Relaxed point defects in Sc6SeO12 (R-3)

Each is one defect in a periodic cell, named by the atoms that it adds and removes. Nearby atoms may have rearranged, and its site needn't be the most stable one. Unless it was free, the lattice is the bulk crystal's, which may come from another functional.

O in place of one Sc atom (O73Sc35Se6, charge -5), loosely relaxed in r2SCAN:
114
Lattice="0 -10.4975 -2.9041 -9.0911 -5.2488 2.9041 -9.0911 0 -8.7122" pbc="T T T"
O -12.582 -11.725 -9.197
O -8.361 -6.924 -9.172
Sc -14.439 -11.093 -8.92
Sc -9.812 -3.234 -8.885
O -9.642 -9.06 -8.81
Sc -10.41 -6.955 -8.817
Sc -7.561 -8.784 -8.591
Sc -11.305 -10.194 -8.517
O -10.169 -12.029 -8.205
O -7.152 -10.738 -8.215
O -16.293 -10.749 -8.122
O -11.697 -2.847 -8.114
O -13.274 -9.312 -7.751
O -16.805 -14.368 -7.749
O -15.171 -7.531 -7.735
O -6.009 -7.513 -7.729
O -12.705 -6.689 -7.696
O -8.471 -1.727 -7.744
O -10.343 -8.561 -7.614
O -14.105 -11.685 -6.773
O -7.605 -5.577 -6.755
O -14.525 -14.256 -6.735
O -12.079 -13.436 -6.709
O -10.206 -6.161 -6.743
O -9.515 -3.751 -6.729
O -11.307 -10.575 -6.499
O -7.923 -8.932 -6.544
O -8.298 -12.241 -6.391
O -17 -9.016 -6.412
O -12.866 -4.367 -6.346
O -6.303 -2.419 -6.318
Sc -10.365 -12.16 -6.052
Sc -7.073 -10.666 -6.103
Sc -16.026 -10.831 -6.006
Sc -15.006 -4.271 -5.971
Sc -5.882 -4.342 -5.983
Sc -11.478 -2.956 -5.978
Se -13.579 -13.089 -5.761
Se -9.106 -5.227 -5.767
Sc -8.26 -2.039 -5.661
Sc -3.795 -9.872 -5.591
Sc -12.826 -9.838 -5.573
Sc -15.721 -7.58 -5.558
Sc -6.844 -7.535 -5.637
Sc -12.183 -6.222 -5.616
O -5.735 -9.369 -5.269
O -14.791 -9.43 -5.174
O -11.866 -8.124 -5.218
O -5.325 -6.163 -5.209
O -14.386 -6.103 -5.218
O -13.127 -14.566 -4.771
O -8.008 -4.068 -4.823
O -12.656 -12.004 -4.718
O -8.578 -6.56 -4.725
O -10.553 -4.827 -4.745
O -10.112 -11.612 -3.877
O -7.61 -10.803 -3.901
O -5.014 -1.182 -3.858
O -9.53 -9.02 -3.755
O -5.552 -3.784 -3.845
O -3.909 -9.602 -3.547
O -6.493 -7.65 -3.475
O -12.435 -6.304 -3.489
O -12.874 -9.64 -3.398
O -3.433 -6.372 -3.431
Sc -5.939 -9.547 -3.155
Sc -11.475 -8.197 -3.225
Sc -9.872 -13.705 -3.066
Sc -14.362 -5.889 -3.114
Sc -5.361 -5.907 -3.118
Sc -2.395 -8.323 -3.04
Se -9.094 -10.482 -2.881
Se -4.525 -2.632 -2.886
Sc -6.662 -12.793 -2.685
Sc -3.263 -11.44 -2.663
Sc -8.344 -7.269 -2.684
Sc -7.716 -3.544 -2.68
Sc -12.317 -11.46 -2.626
Sc -2.11 -4.998 -2.64
Sc -11.197 -4.896 -2.646
O -11.757 -13.361 -2.314
O -5.327 -11.322 -2.325
O -10.247 -6.766 -2.304
O -1.144 -6.815 -2.296
O -7.214 -5.462 -2.315
O -9.796 -3.497 -2.292
O -1.97 -10.141 -1.969
O -8.599 -11.955 -1.941
O -10.572 -10.254 -1.852
O -8.024 -9.402 -1.873
O -4.025 -4.068 -1.895
O -5.997 -2.364 -1.875
O -3.51 -1.49 -1.915
O -9.573 -14.205 -1.008
O -5.609 -8.968 -0.995
O -12.142 -8.18 -0.981
O -3.123 -8.085 -0.954
O -5.074 -6.395 -0.978
O -0.967 -1.224 -1.034
O -6.396 -12.845 -0.629
O -8.344 -7.005 -0.565
O -10.968 -5.03 -0.528
O -1.88 -5.035 -0.542
O -7.94 -3.722 -0.544
Sc -10.456 -6.965 -0.2
Sc -6.952 -5.566 -0.2
Se -4.583 -7.841 0.008
Sc -8.297 -12.556 0.242
Sc -7.738 -8.829 0.217
Sc -3.729 -4.605 0.266
O -9.827 -8.79 0.569
O -5.664 -4.134 0.58
O -7.551 -5.563 1.886
Se -9.053 -5.305 2.85

O in place of one Sc atom (O73Sc35Se6, charge +2, atomic moments summing to 0.9 μB), loosely relaxed in r2SCAN:
114
Lattice="0 -10.4975 -2.9041 -9.0911 -5.2488 2.9041 -9.0911 0 -8.7122" pbc="T T T"
O -10.581 -10.135 -10.618
O -12.54 -11.618 -9.284
O -8.386 -7.044 -9.236
Sc -14.473 -11.109 -8.929
Sc -10.479 -6.883 -8.915
Sc -9.877 -3.198 -8.932
Sc -7.485 -8.822 -8.716
Sc -11.353 -10.216 -8.496
O -10.243 -12.002 -8.154
O -16.334 -10.738 -8.109
O -11.751 -2.84 -8.144
O -7.137 -10.678 -8.049
O -9.69 -8.872 -8.032
O -17.142 -14.599 -7.754
O -13.27 -9.352 -7.741
O -6.04 -7.616 -7.714
O -15.133 -7.513 -7.744
O -12.58 -6.758 -7.738
O -8.627 -1.422 -7.726
O -14.654 -14.256 -6.81
O -12.155 -13.43 -6.798
O -10.125 -6.244 -6.79
O -7.606 -5.555 -6.776
O -9.544 -3.749 -6.792
O -14.137 -11.674 -6.75
O -9.472 -8.76 -6.657
O -11.195 -10.365 -6.48
O -8.162 -8.876 -6.476
O -8.357 -12.247 -6.38
O -17.05 -8.947 -6.384
O -12.867 -4.393 -6.396
O -6.443 -2.352 -6.377
Sc -14.967 -4.313 -6.058
Sc -10.441 -12.153 -6.008
Sc -16.116 -10.789 -6.008
Sc -5.877 -4.261 -6.011
Sc -11.514 -2.94 -6.022
Sc -6.85 -11.014 -5.95
Se -13.613 -13.13 -5.804
Se -9.085 -5.177 -5.798
Sc -12.937 -9.97 -5.601
Sc -3.785 -9.852 -5.619
Sc -15.761 -7.524 -5.608
Sc -6.677 -7.455 -5.583
Sc -12.232 -6.193 -5.65
Sc -8.306 -1.929 -5.587
O -5.803 -9.373 -5.332
O -11.833 -8.195 -5.266
O -14.834 -9.39 -5.212
O -14.364 -6.116 -5.25
O -5.303 -6.105 -5.242
O -13.165 -14.625 -4.878
O -12.632 -12.033 -4.79
O -8.57 -6.562 -4.778
O -10.572 -4.86 -4.828
O -8.052 -4.065 -4.839
O -10.129 -11.607 -3.881
O -7.582 -10.86 -3.878
O -5.54 -3.764 -3.887
O -4.965 -1.197 -3.897
O -9.487 -9.028 -3.815
O -12.441 -6.447 -3.559
O -12.888 -9.617 -3.48
O -3.849 -9.615 -3.51
O -6.448 -7.63 -3.506
O -3.402 -6.352 -3.48
Sc -9.892 -13.735 -3.121
Sc -5.935 -9.55 -3.12
Sc -11.389 -8.286 -3.116
Sc -2.432 -8.209 -3.106
Sc -14.355 -5.904 -3.138
Sc -5.322 -5.858 -3.101
Se -9.077 -10.489 -2.905
Se -0.013 -10.485 -2.911
Se -4.507 -2.651 -2.916
Sc -6.695 -12.795 -2.689
Sc -12.275 -11.431 -2.682
Sc -3.232 -11.435 -2.709
Sc -8.309 -7.292 -2.661
Sc -11.203 -4.956 -2.697
Sc -2.127 -4.919 -2.704
Sc -7.781 -3.592 -2.67
O -11.762 -13.349 -2.328
O -5.31 -11.363 -2.335
O -10.226 -6.776 -2.314
O -1.168 -6.778 -2.297
O -7.191 -5.479 -2.316
O -9.859 -3.501 -2.329
O -6.034 -2.293 -1.954
O -8.648 -11.96 -1.926
O -10.579 -10.165 -1.909
O -8.003 -9.411 -1.894
O -4.073 -4.087 -1.917
O -3.519 -1.503 -1.927
O -9.566 -14.279 -0.971
O -5.588 -8.983 -0.998
O -12.11 -8.223 -0.974
O -4.969 -6.419 -0.981
O -1.047 -1.109 -0.967
O -3.015 -8.253 -0.921
O -6.456 -12.895 -0.575
O -8.347 -7.003 -0.566
O -11.012 -5.018 -0.575
O -7.962 -3.726 -0.571
O -1.872 -5.02 -0.549
Sc -10.441 -6.919 -0.203
Sc -6.961 -5.577 -0.21
Se -4.56 -7.881 0.002
Sc -8.338 -12.495 0.19
Sc -7.752 -8.808 0.213
Sc -3.77 -4.625 0.206
O -9.848 -8.738 0.588
O -5.688 -4.143 0.564
O -7.614 -5.566 1.922

O in place of one Sc atom (O73Sc35Se6, charge -2, atomic moments summing to 0.9 μB), loosely relaxed in r2SCAN:
114
Lattice="0 -10.4975 -2.9041 -9.0911 -5.2488 2.9041 -9.0911 0 -8.7122" pbc="T T T"
O -10.58 -10.208 -10.687
O -12.486 -11.614 -9.287
O -8.336 -6.985 -9.264
Sc -14.407 -11.103 -8.94
Sc -9.849 -3.253 -8.928
Sc -10.413 -6.971 -8.817
Sc -11.22 -10.16 -8.434
O -9.833 -8.819 -8.365
Sc -7.847 -8.84 -8.441
O -7.149 -10.731 -8.17
O -10.188 -12.016 -8.144
O -16.272 -10.733 -8.121
O -11.71 -2.85 -8.143
O -17.13 -14.613 -7.77
O -13.245 -9.368 -7.783
O -6.039 -7.585 -7.754
O -12.584 -6.73 -7.767
O -8.575 -1.436 -7.754
O -15.114 -7.529 -7.746
O -14.623 -14.285 -6.824
O -12.133 -13.471 -6.764
O -14.103 -11.709 -6.783
O -10.133 -6.132 -6.846
O -7.575 -5.55 -6.792
O -9.469 -3.68 -6.771
O -8.308 -12.241 -6.379
O -11.183 -10.408 -6.43
O -17.016 -8.956 -6.389
O -7.943 -8.965 -6.418
O -12.854 -4.349 -6.392
O -6.379 -2.394 -6.404
Sc -7.035 -10.706 -6.051
Sc -10.377 -12.145 -6.03
Sc -16.076 -10.826 -6.015
Sc -14.971 -4.308 -6.036
Sc -5.858 -4.307 -6.037
Sc -11.457 -2.924 -6.012
Se -13.65 -13.196 -5.804
Se -9.066 -5.202 -5.807
Sc -12.963 -10.184 -5.67
Sc -3.769 -9.904 -5.593
O -12.336 -8.165 -5.589
Sc -15.706 -7.55 -5.601
Sc -6.796 -7.538 -5.632
Sc -12.181 -6.102 -5.636
Sc -8.267 -2 -5.607
O -11.048 -7.937 -5.303
O -14.356 -6.096 -5.253
O -5.286 -6.126 -5.259
O -14.791 -9.427 -5.228
O -5.682 -9.391 -5.233
O -13.188 -14.664 -4.852
O -12.648 -12.105 -4.768
O -8.563 -6.542 -4.766
O -10.549 -4.806 -4.816
O -7.995 -4.048 -4.85
O -10.101 -11.616 -3.869
O -7.576 -10.851 -3.86
O -5.516 -3.769 -3.902
O -4.974 -1.187 -3.876
O -9.478 -9.034 -3.719
O -12.796 -9.641 -3.554
O -3.788 -9.637 -3.485
O -6.446 -7.656 -3.491
O -12.423 -6.419 -3.539
O -3.403 -6.37 -3.47
Sc -5.333 -5.893 -3.151
Sc -9.868 -13.735 -3.128
Sc -5.893 -9.563 -3.135
Sc -2.391 -8.219 -3.105
Sc -14.368 -5.886 -3.136
Sc -11.389 -8.272 -3.042
Se -9.059 -10.503 -2.861
Se -4.525 -2.632 -2.906
Sc -6.661 -12.799 -2.693
Sc -12.288 -11.463 -2.679
Sc -3.181 -11.442 -2.68
Sc -8.3 -7.27 -2.72
Sc -2.105 -4.96 -2.67
Sc -11.199 -4.932 -2.701
Sc -7.721 -3.554 -2.701
O -11.732 -13.364 -2.323
O -5.277 -11.371 -2.33
O -10.21 -6.76 -2.31
O -1.132 -6.804 -2.309
O -7.173 -5.461 -2.334
O -9.819 -3.503 -2.326
O -8.617 -11.987 -1.912
O -10.573 -10.22 -1.869
O -7.982 -9.434 -1.856
O -4.036 -4.087 -1.934
O -5.995 -2.361 -1.905
O -3.489 -1.509 -1.919
O -9.549 -14.304 -1.005
O -5.595 -8.979 -1.006
O -12.1 -8.201 -0.982
O -3.075 -8.209 -0.992
O -5.004 -6.416 -0.996
O -0.978 -1.155 -1.006
O -6.424 -12.892 -0.58
O -8.317 -7.006 -0.589
O -10.98 -5.026 -0.577
O -1.868 -5.023 -0.589
O -7.937 -3.723 -0.572
Sc -10.407 -6.931 -0.202
Sc -6.942 -5.568 -0.232
Se -4.544 -7.876 -0.021
Sc -8.297 -12.515 0.243
Sc -7.719 -8.816 0.209
Sc -3.728 -4.624 0.196
O -9.817 -8.76 0.561
O -5.659 -4.149 0.561
O -7.576 -5.563 1.892
Se -9.068 -5.25 2.886

O in place of one Se atom (O73Sc36Se5, charge +2, atomic moments summing to 3.4 μB), loosely relaxed in r2SCAN:
114
Lattice="0 -10.4975 -2.9041 -9.0911 -5.2488 2.9041 -9.0911 0 -8.7122" pbc="T T T"
O -12.513 -11.632 -9.251
O -8.303 -7.098 -9.325
Sc -9.934 -3.255 -8.965
Sc -14.428 -11.13 -8.89
Sc -10.414 -6.945 -8.937
Sc -11.237 -10.193 -8.477
Sc -7.707 -8.844 -8.403
O -10.21 -12.003 -8.155
O -16.303 -10.712 -8.126
O -7.168 -10.747 -8.089
O -9.821 -8.772 -8.128
O -11.796 -2.863 -8.118
O -16.946 -14.822 -7.766
O -12.606 -6.755 -7.753
O -8.615 -1.372 -7.78
O -13.169 -9.319 -7.743
O -6.019 -7.569 -7.699
O -15.126 -7.528 -7.727
O -14.671 -14.255 -6.771
O -12.151 -13.452 -6.795
O -14.117 -11.677 -6.774
O -10.101 -6.362 -6.813
O -7.595 -5.576 -6.796
O -9.52 -3.737 -6.804
O -16.595 -5.716 -6.647
O -8.336 -12.242 -6.362
O -10.983 -10.275 -6.378
O -17.058 -8.958 -6.36
O -12.853 -4.398 -6.386
O -6.446 -2.401 -6.399
O -7.9 -8.994 -6.327
Sc -10.453 -12.179 -6.027
Sc -6.935 -10.868 -5.971
Sc -16.079 -10.834 -6.023
Sc -9.864 -8.502 -6.017
Sc -14.87 -4.298 -6
Sc -5.891 -4.307 -6.022
Sc -11.487 -2.952 -6.02
Se -13.637 -13.123 -5.806
Se -9.081 -5.232 -5.826
Sc -3.733 -9.911 -5.7
Sc -12.847 -9.888 -5.595
Sc -15.682 -7.622 -5.595
Sc -6.675 -7.51 -5.571
Sc -12.26 -6.208 -5.602
O -17.597 -5.38 -5.639
Sc -8.282 -2.01 -5.531
O -14.777 -9.438 -5.241
O -5.634 -9.4 -5.152
O -11.728 -8.112 -5.247
O -14.337 -6.145 -5.231
O -5.296 -6.109 -5.234
O -10.571 -4.901 -4.862
O -13.161 -14.598 -4.845
O -12.594 -12 -4.844
O -8.625 -6.69 -4.843
O -8.047 -4.118 -4.833
O -10.128 -11.636 -3.879
O -7.622 -10.82 -3.87
O -9.56 -9.044 -3.899
O -5.572 -3.745 -3.887
O -4.996 -1.17 -3.87
O -12.897 -9.621 -3.491
O -3.942 -9.529 -3.508
O -6.448 -7.632 -3.477
O -12.481 -6.358 -3.484
O -3.393 -6.31 -3.519
Sc -9.915 -13.743 -3.182
Sc -2.405 -8.12 -3.188
Sc -11.512 -8.203 -3.131
Sc -14.408 -5.883 -3.129
Sc -5.318 -5.87 -3.131
Sc -6.023 -9.548 -3.017
Se -9.121 -10.479 -2.915
Se -4.553 -2.641 -2.904
Sc -6.69 -12.831 -2.661
Sc -3.281 -11.46 -2.671
Sc -12.303 -11.434 -2.72
Sc -8.317 -7.234 -2.711
Sc -11.206 -4.932 -2.738
Sc -2.136 -4.909 -2.695
Sc -7.75 -3.57 -2.695
O -11.808 -13.372 -2.39
O -10.232 -6.778 -2.364
O -9.834 -3.5 -2.375
O -5.341 -11.36 -2.303
O -1.152 -6.718 -2.311
O -7.192 -5.472 -2.341
O -1.936 -9.885 -1.973
O -8.612 -11.915 -1.904
O -10.596 -10.154 -1.943
O -8.078 -9.347 -1.935
O -4.094 -4.076 -1.915
O -6.044 -2.294 -1.921
O -3.552 -1.47 -1.905
O -9.512 -13.873 -1.059
O -5.595 -9 -0.955
O -12.143 -8.191 -0.966
O -3.06 -8.161 -1.016
O -5.018 -6.423 -0.992
O -1.42 -1.253 -1.028
O -8.347 -6.977 -0.566
O -10.958 -5.035 -0.611
O -1.898 -5.019 -0.566
O -7.967 -3.727 -0.588
O -6.436 -12.908 -0.543
Sc -10.423 -6.958 -0.264
Sc -6.966 -5.557 -0.287
Se -4.562 -7.867 0.001
Sc -8.312 -12.485 0.201
Sc -7.752 -8.803 0.231
Sc -3.77 -4.644 0.21
O -9.821 -8.764 0.547
O -5.713 -4.182 0.602

O in place of one Se atom (O73Sc36Se5, charge -2, atomic moments summing to 1.7 μB), loosely relaxed in r2SCAN:
114
Lattice="0 -10.4975 -2.9041 -9.0911 -5.2488 2.9041 -9.0911 0 -8.7122" pbc="T T T"
O -10.907 -9.966 -10.592
O -12.493 -11.635 -9.261
O -8.33 -6.985 -9.3
Sc -14.383 -11.106 -8.975
Sc -10.419 -6.893 -8.931
Sc -9.814 -3.052 -8.881
Sc -11.22 -10.21 -8.5
Sc -7.756 -8.795 -8.479
O -16.235 -10.697 -8.159
O -7.245 -10.704 -8.185
O -9.847 -8.749 -8.154
O -10.235 -12.036 -8.133
O -11.762 -2.873 -8.078
O -17.048 -14.502 -7.882
O -13.137 -9.329 -7.754
O -15.108 -7.61 -7.738
O -6.045 -7.548 -7.718
O -12.641 -6.734 -7.709
O -8.541 -1.798 -7.674
O -14.698 -14.228 -6.787
O -12.163 -13.452 -6.781
O -14.094 -11.656 -6.773
O -10.124 -6.434 -6.77
O -7.619 -5.595 -6.779
O -9.645 -3.891 -6.745
O -8.363 -12.242 -6.367
O -10.982 -10.281 -6.36
O -17.025 -9.012 -6.427
O -7.965 -8.964 -6.395
O -12.891 -4.403 -6.36
O -6.347 -2.414 -6.288
Sc -6.989 -10.831 -6.055
Sc -14.97 -4.321 -6.052
Sc -10.423 -12.188 -6.041
Sc -16.056 -10.785 -6.028
Sc -9.9 -8.506 -6.028
Sc -5.89 -4.326 -6.02
Sc -11.527 -2.961 -6.007
Se -13.651 -13.119 -5.803
Se -9.12 -5.284 -5.788
Sc -8.31 -2.049 -5.722
Sc -12.864 -9.892 -5.578
Sc -3.772 -9.855 -5.594
Sc -6.692 -7.547 -5.588
Sc -12.327 -6.217 -5.561
Sc -15.851 -7.511 -5.548
O -5.708 -9.394 -5.267
O -14.78 -9.419 -5.203
O -11.759 -8.119 -5.216
O -14.37 -6.12 -5.179
O -5.287 -6.147 -5.235
O -13.189 -14.581 -4.83
O -12.616 -12.007 -4.812
O -8.622 -6.725 -4.815
O -10.6 -5 -4.776
O -8.083 -4.139 -4.834
O -10.113 -11.635 -3.892
O -7.605 -10.8 -3.906
O -9.57 -9.048 -3.895
O -5.585 -3.791 -3.878
O -5.089 -1.194 -3.921
O -12.878 -9.646 -3.462
O -3.829 -9.587 -3.52
O -6.445 -7.646 -3.479
O -3.406 -6.327 -3.475
O -12.506 -6.374 -3.435
Sc -9.872 -13.747 -3.169
Sc -5.877 -9.557 -3.137
Sc -11.508 -8.203 -3.085
Sc -2.405 -8.2 -3.079
Sc -14.435 -5.868 -3.101
Sc -5.333 -5.879 -3.119
Se -9.091 -10.486 -2.919
Se -4.588 -2.622 -2.918
Sc -3.076 -11.436 -2.771
Sc -6.655 -12.783 -2.705
Sc -12.281 -11.445 -2.671
Sc -8.319 -7.243 -2.666
Sc -11.222 -4.968 -2.674
Sc -2.132 -4.9 -2.66
Sc -7.756 -3.562 -2.724
O -5.289 -11.358 -2.36
O -7.213 -5.471 -2.359
O -11.683 -13.345 -2.296
O -10.234 -6.782 -2.33
O -1.134 -6.729 -2.332
O -9.849 -3.509 -2.338
O -6.1 -2.32 -1.955
O -3.671 -1.447 -1.958
O -8.614 -11.919 -1.939
O -10.587 -10.171 -1.938
O -8.069 -9.353 -1.936
O -4.1 -4.054 -1.914
O -5.528 -8.995 -1.017
O -12.167 -8.185 -0.961
O -3.064 -8.088 -0.988
O -5.037 -6.406 -0.973
O -1.334 -1.307 -1.013
O -9.415 -14.084 -0.86
O -6.408 -12.87 -0.596
O -8.33 -6.969 -0.562
O -10.993 -5.012 -0.574
O -1.9 -5.009 -0.575
O -7.956 -3.727 -0.565
Sc -6.936 -5.546 -0.231
Sc -10.45 -6.933 -0.078
O -8.92 -15.135 -0.017
Se -4.543 -7.864 0.001
Sc -8.271 -12.383 0.194
Sc -7.752 -8.799 0.209
Sc -3.729 -4.601 0.229
O -9.795 -8.79 0.515
O -5.656 -4.09 0.533
O -7.249 -5.775 1.857

O in place of one Se atom (O73Sc36Se5, charge -4), loosely relaxed in r2SCAN:
114
Lattice="0 -10.4975 -2.9041 -9.0911 -5.2488 2.9041 -9.0911 0 -8.7122" pbc="T T T"
O -10.914 -10.002 -10.593
O -8.325 -7.036 -9.335
O -12.534 -11.654 -9.22
Sc -14.433 -11.108 -8.982
Sc -10.421 -6.907 -8.918
Sc -9.812 -3.118 -8.87
Sc -11.253 -10.162 -8.654
Sc -7.766 -8.814 -8.524
O -16.279 -10.726 -8.191
O -7.224 -10.716 -8.184
O -9.843 -8.767 -8.164
O -10.208 -12.032 -8.149
O -11.77 -2.86 -8.069
O -16.941 -14.552 -7.895
O -13.197 -9.297 -7.734
O -6.035 -7.565 -7.734
O -15.158 -7.52 -7.729
O -12.678 -6.693 -7.665
O -8.505 -2.013 -7.615
O -14.648 -14.235 -6.79
O -12.139 -13.433 -6.788
O -14.105 -11.661 -6.786
O -7.635 -5.607 -6.796
O -9.746 -3.992 -6.755
O -10.117 -6.502 -6.74
O -16.509 -5.632 -6.635
O -17.009 -9.035 -6.469
O -10.998 -10.297 -6.363
O -7.97 -8.956 -6.418
O -8.35 -12.231 -6.345
O -12.866 -4.391 -6.325
O -6.292 -2.41 -6.266
Sc -16.074 -10.821 -6.095
Sc -6.99 -10.804 -6.056
Sc -9.922 -8.561 -6.053
Sc -10.42 -12.189 -6.044
Sc -14.923 -4.285 -5.997
Sc -5.9 -4.337 -6.03
Sc -11.521 -2.928 -6.006
Se -13.631 -13.118 -5.816
Se -9.126 -5.31 -5.791
O -17.583 -5.066 -5.82
Sc -8.28 -2.039 -5.681
Sc -12.871 -9.9 -5.609
Sc -3.794 -9.885 -5.63
Sc -6.69 -7.543 -5.602
Sc -12.311 -6.219 -5.553
Sc -15.826 -7.564 -5.53
O -5.714 -9.374 -5.29
O -14.801 -9.446 -5.207
O -11.778 -8.127 -5.229
O -14.359 -6.134 -5.181
O -5.304 -6.131 -5.236
O -13.172 -14.593 -4.852
O -8.091 -4.128 -4.855
O -12.621 -11.987 -4.836
O -8.574 -6.711 -4.791
O -10.578 -5.069 -4.738
O -7.599 -10.69 -3.974
O -9.615 -9.049 -3.931
O -5.581 -3.788 -3.873
O -5.076 -1.186 -3.906
O -10.068 -11.653 -3.847
O -3.828 -9.613 -3.565
O -12.887 -9.641 -3.481
O -6.418 -7.621 -3.482
O -3.397 -6.336 -3.497
O -12.493 -6.388 -3.424
Sc -5.846 -9.534 -3.155
Sc -9.944 -13.758 -3.051
Sc -2.33 -8.288 -3.092
Sc -11.504 -8.22 -3.089
Sc -14.407 -5.866 -3.099
Sc -5.309 -5.868 -3.108
Se -9.057 -10.442 -2.934
Se -4.58 -2.631 -2.904
Sc -6.624 -12.783 -2.692
Sc -12.281 -11.44 -2.671
Sc -2.993 -11.382 -2.746
Sc -8.293 -7.208 -2.655
Sc -11.189 -4.987 -2.652
Sc -7.785 -3.552 -2.676
Sc -2.129 -4.943 -2.648
O -11.897 -13.359 -2.47
O -5.293 -11.33 -2.355
O -9.846 -3.526 -2.374
O -10.218 -6.806 -2.337
O -1.166 -6.719 -2.252
O -7.194 -5.451 -2.313
O -8.075 -9.242 -1.986
O -3.639 -1.478 -1.955
O -8.396 -11.732 -1.942
O -10.558 -10.174 -1.938
O -4.101 -4.07 -1.906
O -6.085 -2.322 -1.936
O -9.672 -13.727 -1.108
O -5.571 -8.961 -0.994
O -12.174 -8.206 -0.967
O -5.051 -6.374 -0.964
O -1.274 -1.39 -1.017
O -3.094 -8.051 -0.925
O -6.399 -12.879 -0.602
O -10.99 -5.056 -0.561
O -7.965 -3.698 -0.552
O -8.345 -6.948 -0.522
O -1.907 -5.009 -0.545
Sc -6.969 -5.54 -0.192
Sc -10.457 -6.97 -0.053
Se -4.573 -7.822 0.024
Sc -8.39 -12.544 0.07
Sc -7.743 -8.821 0.184
Sc -3.724 -4.587 0.258
O -9.789 -8.842 0.487
O -5.671 -4.137 0.585

O in place of one Se atom (O73Sc36Se5, charge -6), loosely relaxed in r2SCAN:
114
Lattice="0 -10.4975 -2.9041 -9.0911 -5.2488 2.9041 -9.0911 0 -8.7122" pbc="T T T"
O -8.383 -7.039 -9.422
O -12.529 -11.636 -9.218
Sc -14.428 -11.086 -8.972
Sc -10.43 -6.888 -8.957
Sc -9.812 -3.122 -8.845
Sc -11.218 -10.16 -8.653
Sc -7.764 -8.788 -8.504
O -10.205 -12.005 -8.158
O -16.27 -10.728 -8.18
O -7.198 -10.707 -8.175
O -9.846 -8.708 -8.184
O -11.79 -2.851 -8.062
O -16.958 -14.58 -7.94
O -13.162 -9.282 -7.765
O -15.145 -7.54 -7.722
O -6.442 -7.442 -7.722
O -12.684 -6.683 -7.676
O -8.502 -1.975 -7.61
O -14.667 -14.26 -6.813
O -12.108 -13.427 -6.817
O -14.108 -11.621 -6.822
O -10.131 -6.451 -6.76
O -7.7 -5.462 -6.778
O -16.488 -5.667 -6.658
O -9.785 -3.934 -6.714
O -10.955 -10.23 -6.465
O -8.02 -9.05 -6.363
O -17.02 -9.047 -6.434
O -8.36 -12.235 -6.333
O -12.867 -4.391 -6.313
O -6.305 -2.415 -6.255
Sc -9.917 -8.526 -6.071
Sc -10.481 -12.134 -5.996
Sc -16.066 -10.895 -6.047
Sc -6.994 -10.824 -6.045
Sc -14.928 -4.306 -5.982
Sc -5.903 -4.332 -6.015
Sc -11.53 -2.906 -5.986
Se -13.622 -13.109 -5.884
O -17.585 -5.046 -5.934
Se -9.156 -5.269 -5.77
Sc -3.775 -9.919 -5.702
Sc -6.731 -7.556 -5.685
Sc -8.275 -2.016 -5.655
Sc -12.833 -9.899 -5.589
Sc -12.306 -6.234 -5.551
Sc -15.817 -7.591 -5.497
O -5.696 -9.37 -5.339
O -5.319 -6.161 -5.284
O -14.796 -9.474 -5.199
O -11.748 -8.141 -5.226
O -14.352 -6.151 -5.177
O -13.077 -14.988 -4.841
O -12.288 -11.687 -4.814
O -8.591 -6.713 -4.819
O -8.15 -4.102 -4.791
O -10.6 -5.085 -4.721
O -7.533 -10.681 -3.944
O -9.58 -9.055 -3.921
O -5.586 -3.851 -3.851
O -5.157 -1.311 -3.889
O -9.913 -11.674 -3.835
O -3.819 -9.611 -3.585
O -6.429 -7.632 -3.485
O -12.464 -6.47 -3.473
O -3.416 -6.334 -3.513
O -12.937 -9.556 -3.398
Sc -5.821 -9.528 -3.185
Sc -9.95 -13.76 -3.058
Sc -2.361 -8.257 -3.116
Sc -11.48 -8.238 -3.086
Sc -14.352 -5.857 -3.062
Sc -5.33 -5.901 -3.139
Se -9.009 -10.444 -2.92
Se -4.6 -2.673 -2.886
Sc -6.611 -12.78 -2.68
Sc -12.283 -11.417 -2.748
Sc -3.003 -11.373 -2.748
Sc -8.295 -7.221 -2.659
Sc -2.151 -4.928 -2.665
Sc -7.829 -3.556 -2.657
Sc -11.215 -5.019 -2.613
O -11.924 -13.357 -2.548
O -5.273 -11.329 -2.357
O -10.216 -6.834 -2.288
O -1.191 -6.686 -2.286
O -7.217 -5.461 -2.313
O -9.883 -3.509 -2.347
O -10.546 -10.191 -1.953
O -8.064 -9.233 -1.96
O -3.664 -1.49 -1.958
O -8.326 -11.694 -1.893
O -1.829 -9.985 -1.905
O -4.097 -4.092 -1.885
O -6.094 -2.394 -1.893
O -9.707 -13.678 -1.112
O -5.556 -8.966 -1.008
O -3.105 -8 -0.965
O -5.081 -6.379 -0.968
O -1.28 -1.419 -1.001
O -12.167 -8.232 -0.938
O -6.381 -12.88 -0.588
O -8.328 -6.966 -0.506
O -10.9 -5.077 -0.487
O -1.908 -4.984 -0.54
O -7.969 -3.709 -0.52
Sc -6.964 -5.543 -0.192
Se -4.567 -7.821 0.013
Sc -10.441 -6.998 -0.045
Sc -8.393 -12.535 0.073
Sc -7.729 -8.831 0.223
Sc -3.725 -4.582 0.272
O -9.769 -8.869 0.483
O -5.668 -4.138 0.595
